Relaxed crystal structures

SrIn2I8 (C2/m), relaxed in optB86b-vdW:
{"group": "C2/m", "cell": {"a": 15.562, "b": 8.691, "c": 7.289, "beta": 93.63}, "sites": [["Sr", "2a", 0, 0, 0], ["In", "4i", 0.1809, 0, 0.6159], ["I", "4i", 0.1868, 0, 0.2371], ["I", "4i", 0.3448, 0, 0.7658], ["I", "8j", 0.0859, 0.2506, 0.7316]]}

Sr3In8SiI32 (C2/m), relaxed in optB86b-vdW:
{"group": "C2/m", "cell": {"a": 14.447, "b": 17.38, "c": 15.324, "beta": 93.1}, "sites": [["Sr", "2a", 0, 0, 0], ["Sr", "4h", 0, 0.2569, 0.5], ["In", "4i", 0.1983, 0, 0.8238], ["In", "4i", 0.3179, 0, 0.1753], ["In", "8j", 0.1942, 0.2477, 0.3166], ["Si", "2b", 0, 0.5, 0], ["I", "4i", 0.1186, 0, 0.6595], ["I", "4i", 0.1269, 0, 0.1852], ["I", "4i", 0.3841, 0, 0.3445], ["I", "4i", 0.3902, 0, 0.8279], ["I", "8j", 0.1149, 0.2535, 0.6909], ["I", "8j", 0.1174, 0.3788, 0.925], ["I", "8j", 0.1211, 0.2461, 0.1503], ["I", "8j", 0.133, 0.1262, 0.4174], ["I", "8j", 0.1371, 0.1261, 0.9177], ["I", "8j", 0.1367, 0.3774, 0.4068]]}

Sr3BeIn8I32 (Cm), relaxed in optB86b-vdW:
{"group": "Cm", "cell": {"a": 14.494, "b": 17.388, "c": 15.263, "beta": 93.2}, "sites": [["Be", "2a", 0.1009, 0, 0.0111], ["Sr", "2a", 0.5077, 0, 0.0042], ["Sr", "4b", -0.0012, 0.2406, 0.4999], ["In", "2a", 0.3134, 0, 0.1805], ["In", "2a", 0.8235, 0, 0.1704], ["In", "2a", 0.1889, 0, 0.8102], ["In", "2a", 0.6991, 0, 0.8185], ["In", "4b", 0.3055, 0.2497, 0.6843], ["In", "4b", 0.6929, 0.2461, 0.3144], ["I", "2a", 0.1139, 0, 0.1644], ["I", "2a", 0.6302, 0, 0.1873], ["I", "2a", 0.8853, 0, 0.8274], ["I", "2a", 0.3776, 0, 0.813], ["I", "2a", 0.3778, 0, 0.349], ["I", "2a", 0.8825, 0, 0.345], ["I", "2a", 0.1121, 0, 0.6462], ["I", "2a", 0.6103, 0, 0.6562], ["I", "4b", 0.3648, 0.1261, 0.0835], ["I", "4b", 0.8811, 0.1243, 0.0781], ["I", "4b", 0.1192, 0.1124, 0.9281], ["I", "4b", 0.6336, 0.1258, 0.9133], ["I", "4b", 0.1147, 0.242, 0.6926], ["I", "4b", 0.8831, 0.2486, 0.3102], ["I", "4b", 0.3771, 0.2468, 0.8519], ["I", "4b", 0.6188, 0.2466, 0.1477], ["I", "4b", 0.3592, 0.3784, 0.5914], ["I", "4b", 0.3652, 0.1284, 0.582], ["I", "4b", 0.6336, 0.378, 0.4014], ["I", "4b", 0.6302, 0.1274, 0.418]]}

Sr3ZnIn8I32 (P1), relaxed in optB86b-vdW:
{"group": "P1", "cell": {"a": 11.27, "b": 11.364, "c": 15.408, "alpha": 91.75, "beta": 91.27, "gamma": 100.4}, "sites": [["Zn", "1a", 0.0185, 0.0842, 0.0258], ["Sr", "1a", 0.5024, 0.5033, -0.0021], ["Sr", "1a", 0.7403, 0.2478, 0.495], ["Sr", "1a", 0.2544, 0.752, 0.5043], ["In", "1a", 0.3163, 0.3079, 0.1805], ["In", "1a", 0.8421, 0.8001, 0.1674], ["In", "1a", 0.1722, 0.1921, 0.8239], ["In", "1a", 0.6889, 0.7012, 0.813], ["In", "1a", 0.0482, 0.554, 0.6774], ["In", "1a", 0.5484, 0.0586, 0.6834], ["In", "1a", 0.4505, 0.9387, 0.3141], ["In", "1a", 0.9459, 0.4453, 0.3198], ["I", "1a", 0.1155, 0.1211, 0.1859], ["I", "1a", 0.9936, 0.2684, 0.9275], ["I", "1a", 0.1925, 1.0038, 0.936], ["I", "1a", 0.7923, 0.9906, 0.0615], ["I", "1a", 0.0183, 0.7305, 0.073], ["I", "1a", 0.8783, 0.8836, 0.8122], ["I", "1a", 0.6293, 0.6335, 0.1782], ["I", "1a", 0.3716, 0.3714, 0.8165], ["I", "1a", 0.3878, 0.3746, 0.3459], ["I", "1a", 0.8906, 0.8824, 0.3342], ["I", "1a", 0.1025, 0.1187, 0.6595], ["I", "1a", 0.5999, 0.6148, 0.6532], ["I", "1a", 0.243, 0.4914, 0.0901], ["I", "1a", 0.49, 0.2355, 0.0769], ["I", "1a", 0.5032, 0.7619, 0.9152], ["I", "1a", 0.7564, 0.513, 0.9067], ["I", "1a", 0.8576, 0.3634, 0.6841], ["I", "1a", 0.3497, 0.8768, 0.6957], ["I", "1a", 0.6434, 0.1264, 0.3035], ["I", "1a", 0.1394, 0.6323, 0.3158], ["I", "1a", 0.1265, 0.6246, 0.8413], ["I", "1a", 0.6241, 0.1315, 0.8473], ["I", "1a", 0.3751, 0.8718, 0.1492], ["I", "1a", 0.8668, 0.3698, 0.1564], ["I", "1a", 0.9857, 0.7399, 0.5824], ["I", "1a", 0.7286, 0.9884, 0.5835], ["I", "1a", 0.2359, 0.487, 0.5833], ["I", "1a", 0.4816, 0.2415, 0.5866], ["I", "1a", 0.2644, 0.0076, 0.4098], ["I", "1a", 0.0077, 0.2577, 0.4144], ["I", "1a", 0.5117, 0.7536, 0.4104], ["I", "1a", 0.7576, 0.5114, 0.4131]]}

Sr3BeIn8I32 (P1), relaxed in optB86b-vdW:
{"group": "P1", "cell": {"a": 11.236, "b": 11.442, "c": 15.377, "alpha": 90.97, "beta": 92.04, "gamma": 100.35}, "sites": [["Be", "1a", 0.0251, 0.0984, 0.0308], ["Sr", "1a", 0.5067, 0.5033, -0.0008], ["Sr", "1a", 0.7261, 0.2482, 0.4892], ["Sr", "1a", 0.269, 0.7448, 0.5104], ["In", "1a", 0.32, 0.3071, 0.1804], ["In", "1a", 0.8554, 0.8024, 0.1624], ["In", "1a", 0.1644, 0.1938, 0.8321], ["In", "1a", 0.682, 0.6974, 0.8086], ["In", "1a", 0.0424, 0.5508, 0.6734], ["In", "1a", 0.5452, 0.0603, 0.6855], ["In", "1a", 0.4503, 0.9329, 0.3116], ["In", "1a", 0.9462, 0.4457, 0.3226], ["I", "1a", 0.1081, 0.1321, 0.1802], ["I", "1a", 0.9988, 0.2719, 0.9457], ["I", "1a", 0.1694, 0.0048, 0.9481], ["I", "1a", 0.8182, 0.9965, 0.0529], ["I", "1a", 0.0174, 0.7146, 0.0669], ["I", "1a", 0.8748, 0.8736, 0.8036], ["I", "1a", 0.6331, 0.6498, 0.1729], ["I", "1a", 0.3699, 0.3641, 0.8216], ["I", "1a", 0.39, 0.3611, 0.3484], ["I", "1a", 0.9034, 0.8813, 0.3296], ["I", "1a", 0.0888, 0.1218, 0.6686], ["I", "1a", 0.5851, 0.6171, 0.6486], ["I", "1a", 0.254, 0.5002, 0.0967], ["I", "1a", 0.488, 0.2326, 0.0749], ["I", "1a", 0.5043, 0.7609, 0.9152], ["I", "1a", 0.7513, 0.5064, 0.8996], ["I", "1a", 0.8472, 0.366, 0.6782], ["I", "1a", 0.3421, 0.8847, 0.7001], ["I", "1a", 0.6472, 0.115, 0.2986], ["I", "1a", 0.1441, 0.6267, 0.3208], ["I", "1a", 0.1247, 0.617, 0.8379], ["I", "1a", 0.6334, 0.1293, 0.8477], ["I", "1a", 0.3613, 0.8738, 0.1482], ["I", "1a", 0.8598, 0.3739, 0.1594], ["I", "1a", 0.9935, 0.7415, 0.5765], ["I", "1a", 0.7154, 0.9887, 0.5784], ["I", "1a", 0.2281, 0.4762, 0.5833], ["I", "1a", 0.4756, 0.2455, 0.5911], ["I", "1a", 0.2718, -0.0002, 0.4141], ["I", "1a", -0.0017, 0.2516, 0.4155], ["I", "1a", 0.5148, 0.7442, 0.4036], ["I", "1a", 0.7579, 0.515, 0.4123]]}

Sr3BeIn8I32 (P1), relaxed in optB86b-vdW:
{"group": "P1", "cell": {"a": 11.291, "b": 11.415, "c": 16.723, "alpha": 75.04, "beta": 75.37, "gamma": 100.54}, "sites": [["Be", "1a", 0.0084, 0.0819, 0.0286], ["Sr", "1a", 0.5085, 0.5027, 1.0004], ["Sr", "1a", 0.4973, 0.9967, 0.4987], ["Sr", "1a", 0.9901, 0.5058, 0.4991], ["In", "1a", 0.224, 0.2208, 0.1789], ["In", "1a", 0.7682, 0.7219, 0.1647], ["In", "1a", 0.2546, 0.2758, 0.831], ["In", "1a", 0.7837, 0.7897, 0.8087], ["In", "1a", 0.7048, 0.2131, 0.6813], ["In", "1a", 0.2112, 0.711, 0.678], ["In", "1a", 0.2923, 0.7834, 0.3137], ["In", "1a", 0.7797, 0.2868, 0.3182], ["I", "1a", 0.0142, 0.0441, 0.1782], ["I", "1a", 0.0262, 0.296, 0.9408], ["I", "1a", 0.1968, 0.0293, 0.9482], ["I", "1a", 0.7886, 0.9698, 0.0536], ["I", "1a", 0.9817, 0.6858, 0.0694], ["I", "1a", 0.9739, 0.9718, 0.8066], ["I", "1a", 0.5422, 0.5595, 0.1772], ["I", "1a", 0.4605, 0.4576, 0.8204], ["I", "1a", 0.2124, 0.2018, 0.3449], ["I", "1a", 0.727, 0.718, 0.3329], ["I", "1a", 0.2694, 0.2818, 0.6665], ["I", "1a", 0.7745, 0.7827, 0.6487], ["I", "1a", 0.2046, 0.4544, 0.0895], ["I", "1a", 0.4461, 0.1941, 0.0769], ["I", "1a", 0.5502, 0.8013, 0.9127], ["I", "1a", 0.8042, 0.5548, 0.904], ["I", "1a", 0.504, 0.0237, 0.6909], ["I", "1a", 0.0184, 0.5133, 0.6885], ["I", "1a", 0.4918, 0.9719, 0.3058], ["I", "1a", 0.9776, 0.4751, 0.3115], ["I", "1a", 0.6992, 0.2022, 0.846], ["I", "1a", 0.2092, 0.7012, 0.8416], ["I", "1a", 0.2962, 0.8003, 0.1487], ["I", "1a", 0.7769, 0.2955, 0.1551], ["I", "1a", 0.6844, 0.4454, 0.5869], ["I", "1a", 0.1914, 0.941, 0.5807], ["I", "1a", 0.444, 0.6928, 0.581], ["I", "1a", 0.9384, 0.201, 0.582], ["I", "1a", 0.0581, 0.8087, 0.4039], ["I", "1a", 0.5453, 0.3009, 0.415], ["I", "1a", 0.8028, 0.0552, 0.4115], ["I", "1a", 0.2959, 0.5467, 0.4122]]}

Sr3HgIn8I32 (C2/m), relaxed in optB86b-vdW:
{"group": "C2/m", "cell": {"a": 14.49, "b": 17.365, "c": 15.374, "beta": 93.43}, "sites": [["Sr", "2a", 0, 0, 0], ["Sr", "4h", 0, 0.256, 0.5], ["Hg", "2b", 0, 0.5, 0], ["In", "4i", 0.1959, 0, 0.8217], ["In", "4i", 0.314, 0, 0.1795], ["In", "8j", 0.193, 0.2486, 0.3164], ["I", "4i", 0.1171, 0, 0.6571], ["I", "4i", 0.1235, 0, 0.1869], ["I", "4i", 0.3826, 0, 0.3477], ["I", "4i", 0.3865, 0, 0.8224], ["I", "8j", 0.1164, 0.2527, 0.6899], ["I", "8j", 0.121, 0.2468, 0.1498], ["I", "8j", 0.1214, 0.379, 0.9202], ["I", "8j", 0.1331, 0.1265, 0.4165], ["I", "8j", 0.1358, 0.1258, 0.9164], ["I", "8j", 0.136, 0.3773, 0.4081]]}
